Relaxed structures: Y6BSe3S2

Films of Y6BSe3S2 with (010) faces were cut to different thicknesses. Each has the bulk's composition, and bare surfaces. Indices refer to the conventional cell of the ordered crystal (C2/m). On the hexagonal axes of the simpler crystal in which B and S aren't told apart, (010) is of the type {11-20}. The in-plane lattice was held at the bulk's, and all atoms relaxed.

Y6BSe3S2 (C2/m), relaxed in PBEsol:
{"group": "C2/m", "cell": {"a": 6.767, "b": 11.71, "c": 6.902, "beta": 108.99}, "sites": [["B", "2a", 0, 0, 0], ["S", "4g", 0, 0.3343, 0], ["Se", "2d", 0, 0.5, 0.5], ["Se", "4h", 0, 0.1725, 0.5], ["Y", "4i", 0.2381, 0, 0.774], ["Y", "8j", 0.231, 0.157, 0.2226]]}

The (010) surface of Y6BSe3S2 (C2/m), 5.9 Å film, relaxed in r2SCAN:
12
Lattice="6.9846 -0.0051 0 -2.2336 6.4879 0 0 0 17.0402" pbc="T T F"
Se 2.375 3.241 6.386
S 0 0 6.552
Y 4.83 1.721 6.792
Y -0.079 4.761 6.792
Se 3.492 -0.003 8.52
Y 1.047 1.696 8.52
B -1.117 3.244 8.52
Y 3.704 4.787 8.52
Y 4.83 1.721 10.248
Y -0.079 4.761 10.248
S 0 0 10.488
Se 2.375 3.241 10.654

The (010) surface of Y6BSe3S2 (C2/m), 5.9 Å film, relaxed in PBEsol:
12
Lattice="6.9025 0.0002 0 -2.2025 6.3987 0 0 0 17.0402" pbc="T T F"
Se 2.35 3.199 6.398
S 0 0 6.566
Y 4.772 1.695 6.805
Y -0.072 4.704 6.805
Se 3.451 0 8.52
Y 1.049 1.666 8.52
B -1.101 3.199 8.52
Y 3.651 4.733 8.52
Y 4.772 1.695 10.235
Y -0.072 4.704 10.235
S 0 0 10.475
Se 2.35 3.199 10.642

The (010) surface of Y6BSe3S2 (C2/m), 11.7 Å film, relaxed in r2SCAN:
24
Lattice="6.9846 -0.0051 0 -2.2336 6.4879 0 0 0 22.8951" pbc="T T F"
Se 2.375 3.241 6.358
S 0 0 6.498
Y 4.83 1.731 6.805
Y -0.079 4.751 6.805
Y 1.009 1.696 8.444
Y 3.742 4.787 8.444
Se 3.492 -0.003 8.502
B -1.117 3.244 8.457
S 0 0 10.427
Y 4.842 1.746 10.39
Y -0.091 4.736 10.39
Se 2.375 3.241 10.518
Se 3.492 -0.003 12.378
Y 1.025 1.493 12.505
S -1.117 3.244 12.468
Y 3.726 4.99 12.505
B 0 0 14.438
Se 2.375 3.241 14.393
Y 4.859 1.543 14.451
Y -0.108 4.94 14.451
Y 1.038 1.508 16.09
Y 3.713 4.975 16.09
S -1.117 3.244 16.397
Se 3.492 -0.003 16.537

The (010) surface of Y6BSe3S2 (C2/m), 11.7 Å film, relaxed in PBEsol:
24
Lattice="6.9025 0.0002 0 -2.2025 6.3987 0 0 0 22.8951" pbc="T T F"
Se 2.35 3.199 6.408
S 0 0 6.548
Y 4.771 1.705 6.854
Y -0.071 4.694 6.854
Se 3.451 0 8.545
Y 1.012 1.667 8.487
B -1.101 3.199 8.5
Y 3.688 4.732 8.487
S 0 0 10.437
Y 4.782 1.719 10.414
Y -0.082 4.68 10.414
Se 2.35 3.199 10.532
Se 3.451 0 12.363
Y 1.019 1.481 12.481
S -1.101 3.199 12.458
Y 3.681 4.918 12.481
B 0 0 14.395
Y 4.789 1.532 14.408
Se 2.35 3.199 14.35
Y -0.089 4.866 14.408
Y 1.031 1.495 16.041
Y 3.669 4.904 16.041
S -1.101 3.199 16.347
Se 3.451 0 16.487

The (010) surface of Y6BSe3S2 (C2/m), 17.6 Å film, relaxed in r2SCAN:
36
Lattice="6.9846 -0.0051 0 -2.2336 6.4879 0 0 0 28.7501" pbc="T T F"
Se 2.375 3.241 6.318
S 0 0 6.464
Y 4.829 1.731 6.758
Y -0.078 4.752 6.758
Y 1.01 1.699 8.396
B -1.117 3.244 8.41
Y 3.741 4.784 8.396
Se 3.492 -0.003 8.456
Y 4.837 1.745 10.332
Y -0.086 4.738 10.332
S 0 0 10.402
Se 2.375 3.241 10.488
Se 3.492 -0.003 12.343
S -1.117 3.244 12.415
Y 1.035 1.486 12.515
Y 3.716 4.997 12.515
B 0 0 14.375
Y 4.894 1.531 14.375
Se 2.375 3.241 14.375
Y -0.143 4.951 14.375
Y 1.035 1.486 16.235
Y 3.716 4.997 16.235
S -1.117 3.244 16.335
Se 3.492 -0.003 16.407
S 0 0 18.348
Se 2.375 3.241 18.262
Y 4.837 1.745 18.418
Y -0.086 4.738 18.418
Se 3.492 -0.003 20.294
B -1.117 3.244 20.34
Y 1.01 1.699 20.354
Y 3.741 4.784 20.354
Y 4.829 1.731 21.992
Y -0.078 4.752 21.992
S 0 0 22.286
Se 2.375 3.241 22.432

The (010) surface of Y6BSe3S2 (C2/m), 17.6 Å film, relaxed in PBEsol:
36
Lattice="6.9025 0.0002 0 -2.2025 6.3987 0 0 0 28.7501" pbc="T T F"
Se 2.35 3.199 6.412
S 0 0 6.557
Y 4.771 1.705 6.849
Y -0.071 4.694 6.849
Se 3.451 0 8.54
Y 1.012 1.669 8.484
B -1.101 3.199 8.492
Y 3.688 4.73 8.484
Y 4.779 1.717 10.399
Y -0.079 4.682 10.399
S 0 0 10.453
Se 2.35 3.199 10.546
Se 3.451 0 12.369
S -1.101 3.199 12.444
Y 1.027 1.475 12.527
Y 3.673 4.924 12.527
B 0 0 14.375
Y 4.822 1.524 14.375
Se 2.35 3.199 14.375
Y -0.122 4.874 14.375
Y 1.027 1.475 16.223
Y 3.673 4.924 16.223
S -1.101 3.199 16.306
Se 3.451 0 16.381
Se 2.35 3.199 18.204
S 0 0 18.297
Y 4.779 1.717 18.351
Y -0.079 4.682 18.351
Se 3.451 0 20.21
Y 1.012 1.669 20.266
B -1.101 3.199 20.258
Y 3.688 4.73 20.266
Y 4.771 1.705 21.901
Y -0.071 4.694 21.901
S 0 0 22.193
Se 2.35 3.199 22.338
